Relaxed surfaces of B9Fe9Al2 (Cmcm)

Miller indices refer to the conventional cell with roughly a = 2.9 Å, b = 81.8 Å, c = 2.9 Å. A slab's termination, or an adsorbate's site, needn't be the most stable one. Unless it was free, the lattice is the bulk crystal's, which may come from another functional.

A (010) slab (8 Al, 36 B and 36 Fe atoms, net moment 64.6 μB), relaxed in r2SCAN with the first 62 atoms held:
80
Lattice="2.8786 0 0 0 5.8173 0 0 0 55.0775" pbc="T T F"
Fe 0 2.181 12.499
Fe 0 5.09 12.499
B 1.439 0.727 13.134
B 1.439 3.636 13.134
B 1.439 2.181 14.114
B 1.439 5.09 14.114
Fe 0 0.727 14.742
Fe 0 3.636 14.742
Al 1.439 2.181 16.351
Al 1.439 5.09 16.351
Fe 0 0.727 17.96
Fe 0 3.636 17.96
B 1.439 2.181 18.587
B 1.439 5.09 18.587
B 1.439 0.727 19.567
B 1.439 3.636 19.567
Fe 0 2.181 20.203
Fe 0 5.09 20.203
Fe 1.439 0.727 21.779
Fe 1.439 3.636 21.779
B 0 2.181 22.415
B 0 5.09 22.415
B 0 0.727 23.395
B 0 3.636 23.395
Fe 1.439 2.181 24.022
Fe 1.439 5.09 24.022
Al 0 0.727 25.631
Al 0 3.636 25.631
Fe 1.439 2.181 27.24
Fe 1.439 5.09 27.24
B 0 0.727 27.868
B 0 3.636 27.868
B 0 2.181 28.85
B 0 5.09 28.85
Fe 1.439 0.727 29.482
Fe 1.439 3.636 29.482
Fe 0 2.181 31.062
Fe 0 5.09 31.062
B 1.439 0.727 31.674
B 1.439 3.636 31.674
B 1.439 2.181 32.685
B 1.439 5.09 32.685
Fe 0 0.727 33.296
Fe 0 3.636 33.296
Fe 1.439 2.181 34.877
Fe 1.439 5.09 34.877
B 0 0.727 35.508
B 0 3.636 35.508
B 0 2.181 36.491
B 0 5.09 36.491
Fe 1.439 0.727 37.118
Fe 1.439 3.636 37.118
Al 0 2.181 38.727
Al 0 5.09 38.727
Fe 1.439 0.727 40.336
Fe 1.439 3.636 40.336
B 0 2.181 40.963
B 0 5.09 40.963
B 0 0.727 41.943
B 0 3.636 41.943
Fe 1.439 2.181 42.579
Fe 1.439 5.09 42.579
Al 0 0.727 7.095
Fe 1.439 2.181 8.728
Fe 1.439 5.091 8.728
B 0 3.636 9.219
B 0 0.727 9.315
B 0 2.191 10.28
B 0 5.081 10.28
Fe 1.439 3.636 10.926
Fe 1.439 0.727 10.954
Fe 0 3.636 44.124
Fe 0 0.727 44.151
B 1.439 2.172 44.797
B 1.439 5.099 44.797
B 1.439 3.636 45.763
B 1.439 0.727 45.859
Fe 0 2.182 46.35
Fe 0 5.09 46.35
Al 1.439 3.636 47.983

A (010) slab (4 Al, 18 B and 18 Fe atoms, net moment 32.1 μB), relaxed in r2SCAN with the first 30 atoms held:
40
Lattice="2.8786 0 0 0 2.9086 0 0 0 53.4683" pbc="T T F"
B 0 0.727 11.503
B 0 2.181 12.514
Fe 1.439 0.727 13.125
Fe 0 2.181 14.706
B 1.439 0.727 15.338
B 1.439 2.181 16.32
Fe 0 0.727 16.947
Al 1.439 2.181 18.556
Fe 0 0.727 20.165
B 1.439 2.181 20.793
B 1.439 0.727 21.773
Fe 0 2.181 22.408
Fe 1.439 0.727 23.985
B 0 2.181 24.621
B 0 0.727 25.601
Fe 1.439 2.181 26.228
Al 0 0.727 27.837
Fe 1.439 2.181 29.446
B 0 0.727 30.073
B 0 2.181 31.054
Fe 1.439 0.727 31.689
Fe 0 2.181 33.266
B 1.439 0.727 33.901
B 1.439 2.181 34.881
Fe 0 0.727 35.509
Al 1.439 2.181 37.118
Fe 0 0.727 38.727
B 1.439 2.181 39.354
B 1.439 0.727 40.334
Fe 0 2.181 40.97
Fe 0 2.181 7.21
B 1.439 0.727 7.568
B 1.439 2.181 8.659
Fe 0 0.727 9.326
Fe 1.439 2.181 10.877
Fe 1.439 0.727 42.55
B 0 2.181 43.176
B 0 0.727 44.155
Fe 1.439 2.181 44.809
Al 0 0.727 46.416

A (010) slab with Al2B6Fe6 beyond the crystal's formula (6 Al, 24 B and 24 Fe atoms, net moment 42.9 μB), relaxed in r2SCAN:
54
Lattice="2.8786 0 0 0 2.9086 0 0 0 68.1732" pbc="T T F"
Al 0 0.727 7.069
Fe 1.439 2.181 8.675
B 0 0.727 9.331
B 0 2.181 10.312
Fe 1.439 0.727 10.931
Fe 0 2.181 12.519
B 1.439 0.727 13.124
B 1.439 2.181 14.137
Fe 0 0.727 14.748
Fe 1.439 2.181 16.327
B 0 0.727 16.957
B 0 2.181 17.94
Fe 1.439 0.727 18.567
Al 0 2.181 20.174
Fe 1.439 0.727 21.783
B 0 2.181 22.409
B 0 0.727 23.39
Fe 1.439 2.181 24.024
Fe 0 0.727 25.599
B 1.439 2.181 26.234
B 1.439 0.727 27.215
Fe 0 2.181 27.841
Al 1.439 0.727 29.449
Fe 0 2.181 31.057
B 1.439 0.727 31.684
B 1.439 2.181 32.664
Fe 0 0.727 33.299
Fe 1.439 2.181 34.874
B 0 0.727 35.509
B 0 2.181 36.49
Fe 1.439 0.727 37.116
Al 0 2.181 38.724
Fe 1.439 0.727 40.332
B 0 2.181 40.958
B 0 0.727 41.939
Fe 1.439 2.181 42.574
Fe 0 0.727 44.149
B 1.439 2.181 44.784
B 1.439 0.727 45.765
Fe 0 2.181 46.39
Al 1.439 0.727 47.999
Fe 0 2.181 49.607
B 1.439 0.727 50.233
B 1.439 2.181 51.216
Fe 0 0.727 51.847
Fe 1.439 2.181 53.425
B 0 0.727 54.036
B 0 2.181 55.05
Fe 1.439 0.727 55.654
Fe 0 2.181 57.242
B 1.439 0.727 57.861
B 1.439 2.181 58.843
Fe 0 0.727 59.498
Al 1.439 2.181 61.104

A (010) slab with Al2B5Fe5 beyond the crystal's formula (8 Al, 32 B and 32 Fe atoms, net moment 56.6 μB), relaxed in r2SCAN:
72
Lattice="2.8786 0 0 0 2.9086 0 0 0 86.7344" pbc="T T F"
Al 0 2.181 7.058
Fe 1.439 0.727 8.665
B 0 2.181 9.32
B 0 0.727 10.298
Fe 1.439 2.181 10.923
Fe 0 0.727 12.505
B 1.439 2.181 13.137
B 1.439 0.727 14.118
Fe 0 2.181 14.746
Al 1.439 0.727 16.354
Fe 0 2.181 17.962
B 1.439 0.727 18.589
B 1.439 2.181 19.572
Fe 0 0.727 20.203
Fe 1.439 2.181 21.784
B 0 0.727 22.393
B 0 2.181 23.405
Fe 1.439 0.727 24.015
Fe 0 2.181 25.596
B 1.439 0.727 26.227
B 1.439 2.181 27.21
Fe 0 0.727 27.837
Al 1.439 2.181 29.445
Fe 0 0.727 31.055
B 1.439 2.181 31.682
B 1.439 0.727 32.662
Fe 0 2.181 33.298
Fe 1.439 0.727 34.874
B 0 2.181 35.51
B 0 0.727 36.491
Fe 1.439 2.181 37.118
Al 0 0.727 38.727
Fe 1.439 2.181 40.336
B 0 0.727 40.963
B 0 2.181 41.943
Fe 1.439 0.727 42.579
Fe 0 2.181 44.155
B 1.439 0.727 44.791
B 1.439 2.181 45.772
Fe 0 0.727 46.399
Al 1.439 2.181 48.008
Fe 0 0.727 49.617
B 1.439 2.181 50.244
B 1.439 0.727 51.224
Fe 0 2.181 51.86
Fe 1.439 0.727 53.436
B 0 2.181 54.072
B 0 0.727 55.053
Fe 1.439 2.181 55.679
Al 0 0.727 57.289
Fe 1.439 2.181 58.897
B 0 0.727 59.525
B 0 2.181 60.508
Fe 1.439 0.727 61.138
Fe 0 2.181 62.719
B 1.439 0.727 63.329
B 1.439 2.181 64.341
Fe 0 0.727 64.951
Fe 1.439 2.181 66.532
B 0 0.727 67.162
B 0 2.181 68.145
Fe 1.439 0.727 68.772
Al 0 2.181 70.38
Fe 1.439 0.727 71.988
B 0 2.181 72.616
B 0 0.727 73.598
Fe 1.439 2.181 74.229
Fe 0 0.727 75.811
B 1.439 2.181 76.437
B 1.439 0.727 77.415
Fe 0 2.181 78.07
Al 1.439 0.727 79.676

A (010) slab with Al2B4Fe4 beyond the crystal's formula (6 Al, 22 B and 22 Fe atoms, net moment 39 μB), relaxed in r2SCAN:
50
Lattice="2.8786 0 0 0 2.9086 0 0 0 64.3582" pbc="T T F"
Al 0 0.727 7.05
Fe 1.439 2.181 8.658
B 0 0.727 9.312
B 0 2.181 10.292
Fe 1.439 0.727 10.917
Fe 0 2.181 12.499
B 1.439 0.727 13.131
B 1.439 2.181 14.113
Fe 0 0.727 14.742
Al 1.439 2.181 16.349
Fe 0 0.727 17.959
B 1.439 2.181 18.586
B 1.439 0.727 19.567
Fe 0 2.181 20.203
Fe 1.439 0.727 21.779
B 0 2.181 22.414
B 0 0.727 23.396
Fe 1.439 2.181 24.022
Al 0 0.727 25.632
Fe 1.439 2.181 27.24
B 0 0.727 27.868
B 0 2.181 28.851
Fe 1.439 0.727 29.482
Fe 0 2.181 31.063
B 1.439 0.727 31.673
B 1.439 2.181 32.685
Fe 0 0.727 33.295
Fe 1.439 2.181 34.877
B 0 0.727 35.507
B 0 2.181 36.491
Fe 1.439 0.727 37.118
Al 0 2.181 38.726
Fe 1.439 0.727 40.336
B 0 2.181 40.962
B 0 0.727 41.944
Fe 1.439 2.181 42.579
Fe 0 0.727 44.155
B 1.439 2.181 44.791
B 1.439 0.727 45.772
Fe 0 2.181 46.399
Al 1.439 0.727 48.009
Fe 0 2.181 49.616
B 1.439 0.727 50.246
B 1.439 2.181 51.227
Fe 0 0.727 51.859
Fe 1.439 2.181 53.442
B 0 0.727 54.067
B 0 2.181 55.046
Fe 1.439 0.727 55.7
Al 0 2.181 57.308

A (010) slab with Al2B3Fe3 beyond the crystal's formula (8 Al, 30 B and 30 Fe atoms, net moment 52.8 μB), relaxed in r2SCAN:
68
Lattice="2.8786 0 0 0 2.9086 0 0 0 82.9193" pbc="T T F"
Al 0 2.181 7.057
Fe 1.439 0.727 8.664
B 0 2.181 9.318
B 0 0.727 10.298
Fe 1.439 2.181 10.923
Fe 0 0.727 12.505
B 1.439 2.181 13.137
B 1.439 0.727 14.118
Fe 0 2.181 14.747
Al 1.439 0.727 16.354
Fe 0 2.181 17.963
B 1.439 0.727 18.59
B 1.439 2.181 19.571
Fe 0 0.727 20.207
Fe 1.439 2.181 21.781
B 0 0.727 22.417
B 0 2.181 23.398
Fe 1.439 0.727 24.025
Al 0 2.181 25.634
Fe 1.439 0.727 27.242
B 0 2.181 27.869
B 0 0.727 28.85
Fe 1.439 2.181 29.486
Fe 0 0.727 31.061
B 1.439 2.181 31.697
B 1.439 0.727 32.678
Fe 0 2.181 33.304
Al 1.439 0.727 34.914
Fe 0 2.181 36.522
B 1.439 0.727 37.149
B 1.439 2.181 38.133
Fe 0 0.727 38.763
Fe 1.439 2.181 40.344
B 0 0.727 40.954
B 0 2.181 41.966
Fe 1.439 0.727 42.576
Fe 0 2.181 44.156
B 1.439 0.727 44.787
B 1.439 2.181 45.77
Fe 0 0.727 46.397
Al 1.439 2.181 48.005
Fe 0 0.727 49.615
B 1.439 2.181 50.241
B 1.439 0.727 51.222
Fe 0 2.181 51.858
Fe 1.439 0.727 53.433
B 0 2.181 54.069
B 0 0.727 55.05
Fe 1.439 2.181 55.677
Al 0 0.727 57.286
Fe 1.439 2.181 58.895
B 0 0.727 59.521
B 0 2.181 60.502
Fe 1.439 0.727 61.138
Fe 0 2.181 62.713
B 1.439 0.727 63.349
B 1.439 2.181 64.33
Fe 0 0.727 64.956
Al 1.439 2.181 66.565
Fe 0 0.727 68.172
B 1.439 2.181 68.801
B 1.439 0.727 69.782
Fe 0 2.181 70.414
Fe 1.439 0.727 71.996
B 0 2.181 72.621
B 0 0.727 73.601
Fe 1.439 2.181 74.255
Al 0 0.727 75.862

A (010) slab with B3Fe3 beyond the crystal's formula (10 Al, 48 B and 48 Fe atoms, net moment 85.8 μB), relaxed in r2SCAN:
106
Lattice="2.8786 0 0 0 5.8173 0 0 0 68.1732" pbc="T T F"
Al 0 0.731 7.091
Fe 1.439 2.186 8.721
Fe 1.439 5.092 8.72
B 0 3.639 9.213
B 0 0.73 9.311
B 0 2.192 10.276
B 0 5.085 10.276
Fe 1.439 0.73 10.946
Fe 1.439 3.638 10.916
Fe 0 2.19 12.491
Fe 0 5.087 12.491
B 1.439 0.729 13.115
B 1.439 3.638 13.115
B 1.439 2.184 14.124
B 1.439 5.092 14.124
Fe 0 0.729 14.729
Fe 0 3.638 14.73
Fe 1.439 2.183 16.318
Fe 1.439 5.092 16.318
B 0 0.729 16.945
B 0 3.638 16.946
B 0 2.183 17.929
B 0 5.092 17.929
Fe 1.439 0.729 18.557
Fe 1.439 3.638 18.557
Al 0 2.183 20.164
Al 0 5.092 20.164
Fe 1.439 0.729 21.774
Fe 1.439 3.637 21.774
B 0 2.183 22.401
B 0 5.092 22.401
B 0 0.729 23.381
B 0 3.637 23.381
Fe 1.439 2.183 24.018
Fe 1.439 5.092 24.018
Fe 0 0.729 25.594
Fe 0 3.637 25.594
B 1.439 2.183 26.23
B 1.439 5.091 26.23
B 1.439 0.728 27.21
B 1.439 3.637 27.21
Fe 0 2.183 27.837
Fe 0 5.091 27.837
Al 1.439 0.728 29.446
Al 1.439 3.637 29.446
Fe 0 2.182 31.055
Fe 0 5.091 31.055
B 1.439 0.727 31.683
B 1.439 3.636 31.683
B 1.439 2.182 32.663
B 1.439 5.09 32.663
Fe 0 0.727 33.298
Fe 0 3.636 33.298
Fe 1.439 2.181 34.875
Fe 1.439 5.09 34.875
B 0 0.727 35.51
B 0 3.636 35.51
B 0 2.181 36.491
B 0 5.09 36.491
Fe 1.439 0.727 37.118
Fe 1.439 3.635 37.118
Al 0 2.181 38.727
Al 0 5.089 38.727
Fe 1.439 0.726 40.336
Fe 1.439 3.635 40.336
B 0 2.18 40.963
B 0 5.089 40.963
B 0 0.726 41.944
B 0 3.635 41.944
Fe 1.439 2.18 42.58
Fe 1.439 5.089 42.58
Fe 0 0.726 44.156
Fe 0 3.634 44.156
B 1.439 2.18 44.792
B 1.439 5.089 44.792
B 1.439 0.726 45.772
B 1.439 3.634 45.772
Fe 0 2.18 46.399
Fe 0 5.089 46.399
Al 1.439 0.726 48.009
Al 1.439 3.634 48.009
Fe 0 2.18 49.617
Fe 0 5.088 49.617
B 1.439 0.725 50.245
B 1.439 3.634 50.244
B 1.439 2.18 51.228
B 1.439 5.088 51.228
Fe 0 0.725 51.856
Fe 0 3.634 51.856
Fe 1.439 2.179 53.444
Fe 1.439 5.088 53.443
B 0 0.725 54.049
B 0 3.634 54.049
B 0 2.179 55.058
B 0 5.088 55.058
Fe 1.439 0.719 55.682
Fe 1.439 3.639 55.682
Fe 0 2.179 57.227
Fe 0 5.087 57.257
B 1.439 0.716 57.897
B 1.439 3.641 57.897
B 1.439 2.179 58.863
B 1.439 5.087 58.96
Fe 0 0.723 59.453
Fe 0 3.634 59.453
Al 1.439 2.178 61.082

A (010) slab with BFe beyond the crystal's formula (14 Al, 64 B and 64 Fe atoms, net moment 113.6 μB), relaxed in r2SCAN:
142
Lattice="2.8786 0 0 0 5.8173 0 0 0 86.7344" pbc="T T F"
Al 0 2.18 7.084
Fe 1.439 0.725 8.715
Fe 1.439 3.634 8.715
B 0 5.088 9.204
B 0 2.18 9.303
B 0 0.716 10.267
B 0 3.643 10.267
Fe 1.439 2.18 10.944
Fe 1.439 5.088 10.916
Fe 0 0.72 12.482
Fe 0 3.639 12.482
B 1.439 2.179 13.131
B 1.439 5.088 13.131
B 1.439 0.725 14.111
B 1.439 3.634 14.111
Fe 0 2.179 14.734
Fe 0 5.088 14.734
Al 1.439 0.725 16.35
Al 1.439 3.634 16.35
Fe 0 2.179 17.956
Fe 0 5.088 17.956
B 1.439 0.725 18.585
B 1.439 3.634 18.585
B 1.439 2.179 19.568
B 1.439 5.088 19.567
Fe 0 0.725 20.197
Fe 0 3.634 20.197
Fe 1.439 2.179 21.779
Fe 1.439 5.088 21.779
B 0 0.725 22.388
B 0 3.634 22.388
B 0 2.179 23.401
B 0 5.088 23.401
Fe 1.439 0.725 24.011
Fe 1.439 3.634 24.011
Fe 0 2.179 25.592
Fe 0 5.088 25.592
B 1.439 0.725 26.222
B 1.439 3.634 26.222
B 1.439 2.179 27.206
B 1.439 5.088 27.206
Fe 0 0.725 27.832
Fe 0 3.634 27.832
Al 1.439 2.18 29.442
Al 1.439 5.089 29.442
Fe 0 0.726 31.052
Fe 0 3.635 31.052
B 1.439 2.181 31.679
B 1.439 5.089 31.679
B 1.439 0.726 32.66
B 1.439 3.635 32.66
Fe 0 2.181 33.296
Fe 0 5.089 33.296
Fe 1.439 0.726 34.872
Fe 1.439 3.635 34.872
B 0 2.181 35.508
B 0 5.089 35.508
B 0 0.726 36.489
B 0 3.635 36.489
Fe 1.439 2.181 37.116
Fe 1.439 5.089 37.116
Al 0 0.727 38.726
Al 0 3.635 38.726
Fe 1.439 2.181 40.336
Fe 1.439 5.09 40.336
B 0 0.727 40.963
B 0 3.636 40.963
B 0 2.181 41.943
B 0 5.09 41.943
Fe 1.439 0.727 42.579
Fe 1.439 3.636 42.579
Fe 0 2.181 44.155
Fe 0 5.09 44.155
B 1.439 0.727 44.791
B 1.439 3.636 44.791
B 1.439 2.182 45.772
B 1.439 5.09 45.772
Fe 0 0.727 46.399
Fe 0 3.636 46.399
Al 1.439 2.182 48.009
Al 1.439 5.09 48.009
Fe 0 0.728 49.619
Fe 0 3.636 49.619
B 1.439 2.182 50.246
B 1.439 5.091 50.246
B 1.439 0.728 51.226
B 1.439 3.636 51.226
Fe 0 2.182 51.862
Fe 0 5.091 51.862
Fe 1.439 0.728 53.439
Fe 1.439 3.637 53.439
B 0 2.182 54.075
B 0 5.091 54.075
B 0 0.728 55.056
B 0 3.637 55.056
Fe 1.439 2.182 55.682
Fe 1.439 5.091 55.682
Al 0 0.729 57.293
Al 0 3.637 57.293
Fe 1.439 2.184 58.902
Fe 1.439 5.092 58.902
B 0 0.729 59.529
B 0 3.638 59.529
B 0 2.184 60.512
B 0 5.092 60.512
Fe 1.439 0.729 61.143
Fe 1.439 3.638 61.143
Fe 0 2.184 62.724
Fe 0 5.092 62.724
B 1.439 0.729 63.334
B 1.439 3.638 63.334
B 1.439 2.184 64.346
B 1.439 5.092 64.346
Fe 0 0.729 64.955
Fe 0 3.638 64.955
Fe 1.439 2.184 66.538
Fe 1.439 5.092 66.538
B 0 0.729 67.167
B 0 3.638 67.167
B 0 2.184 68.15
B 0 5.092 68.15
Fe 1.439 0.729 68.779
Fe 1.439 3.638 68.779
Al 0 2.184 70.385
Al 0 5.092 70.385
Fe 1.439 0.729 72.001
Fe 1.439 3.638 72
B 0 2.184 72.623
B 0 5.092 72.623
B 0 0.729 73.603
B 0 3.638 73.603
Fe 1.439 2.189 74.252
Fe 1.439 5.087 74.252
Fe 0 0.729 75.79
Fe 0 3.638 75.819
B 1.439 2.192 76.468
B 1.439 5.083 76.468
B 1.439 0.729 77.432
B 1.439 3.638 77.531
Fe 0 2.184 78.02
Fe 0 5.092 78.02
Al 1.439 0.729 79.65

A (010) slab with Al2BFe3 beyond the crystal's formula (12 Al, 46 B and 48 Fe atoms, net moment 85.8 μB), relaxed in r2SCAN:
106
Lattice="4.0923 0 0 0.0425 4.092 0 0 0 68.1732" pbc="T T F"
Al 2.584 2.558 7.128
Al 0.517 0.512 7.393
Fe 2.563 0.512 8.753
Fe 0.538 2.558 8.753
B 2.584 2.558 9.329
B 1.516 1.5 10.275
B 3.653 3.615 10.275
Fe 3.606 1.526 10.92
Fe 1.563 3.59 10.92
Fe 1.551 1.535 12.481
Fe 3.618 3.58 12.481
B 3.597 1.534 13.111
B 1.571 3.581 13.111
B 2.563 0.512 14.117
B 0.538 2.558 14.117
Fe 0.517 0.512 14.724
Fe 2.584 2.558 14.726
Fe 2.563 0.512 16.314
Fe 0.538 2.558 16.314
B 0.517 0.512 16.943
B 2.584 2.558 16.944
B 1.55 1.534 17.926
B 3.618 3.581 17.926
Fe 3.597 1.535 18.555
Fe 1.572 3.58 18.555
Al 1.55 1.534 20.162
Al 3.618 3.581 20.162
Fe 3.597 1.535 21.772
Fe 1.572 3.581 21.772
B 1.551 1.535 22.398
B 3.618 3.58 22.398
B 0.517 0.512 23.379
B 2.584 2.558 23.379
Fe 2.563 0.512 24.017
Fe 0.538 2.558 24.017
Fe 0.517 0.512 25.591
Fe 2.584 2.558 25.591
B 2.563 0.512 26.229
B 0.538 2.558 26.229
B 3.597 1.534 27.209
B 1.572 3.581 27.209
Fe 1.551 1.535 27.837
Fe 3.618 3.581 27.837
Al 3.597 1.535 29.445
Al 1.572 3.581 29.445
Fe 1.551 1.535 31.054
Fe 3.618 3.581 31.054
B 3.597 1.535 31.681
B 1.572 3.581 31.681
B 2.563 0.512 32.661
B 0.538 2.558 32.661
Fe 0.517 0.512 33.3
Fe 2.584 2.558 33.3
Fe 2.563 0.512 34.874
Fe 0.538 2.558 34.874
B 0.517 0.512 35.512
B 2.584 2.558 35.512
B 1.551 1.535 36.492
B 3.618 3.581 36.492
Fe 3.597 1.535 37.12
Fe 1.572 3.581 37.12
Al 1.551 1.535 38.728
Al 3.618 3.581 38.728
Fe 3.597 1.535 40.337
Fe 1.572 3.581 40.337
B 1.551 1.534 40.964
B 3.618 3.581 40.964
B 0.517 0.512 41.944
B 2.584 2.558 41.944
Fe 2.563 0.512 42.582
Fe 0.538 2.558 42.582
Fe 0.517 0.512 44.156
Fe 2.584 2.558 44.156
B 2.563 0.512 44.795
B 0.538 2.558 44.795
B 3.597 1.535 45.775
B 1.572 3.58 45.775
Fe 1.551 1.535 46.401
Fe 3.618 3.581 46.401
Al 3.597 1.534 48.011
Al 1.572 3.581 48.011
Fe 1.55 1.535 49.618
Fe 3.618 3.58 49.618
B 3.597 1.534 50.247
B 1.572 3.581 50.247
B 2.563 0.512 51.23
B 0.538 2.558 51.229
Fe 0.517 0.512 51.859
Fe 2.584 2.558 51.859
Fe 2.563 0.512 53.449
Fe 0.538 2.558 53.447
B 0.517 0.512 54.056
B 2.584 2.558 54.056
B 1.551 1.534 55.062
B 3.618 3.581 55.062
Fe 3.597 1.535 55.693
Fe 1.571 3.58 55.693
Fe 1.559 1.526 57.253
Fe 3.609 3.59 57.253
B 3.562 1.5 57.899
B 1.607 3.615 57.899
B 0.538 2.558 58.844
Fe 0.517 0.512 59.42
Fe 2.584 2.558 59.42
Al 2.563 0.512 60.78
Al 0.538 2.558 61.045
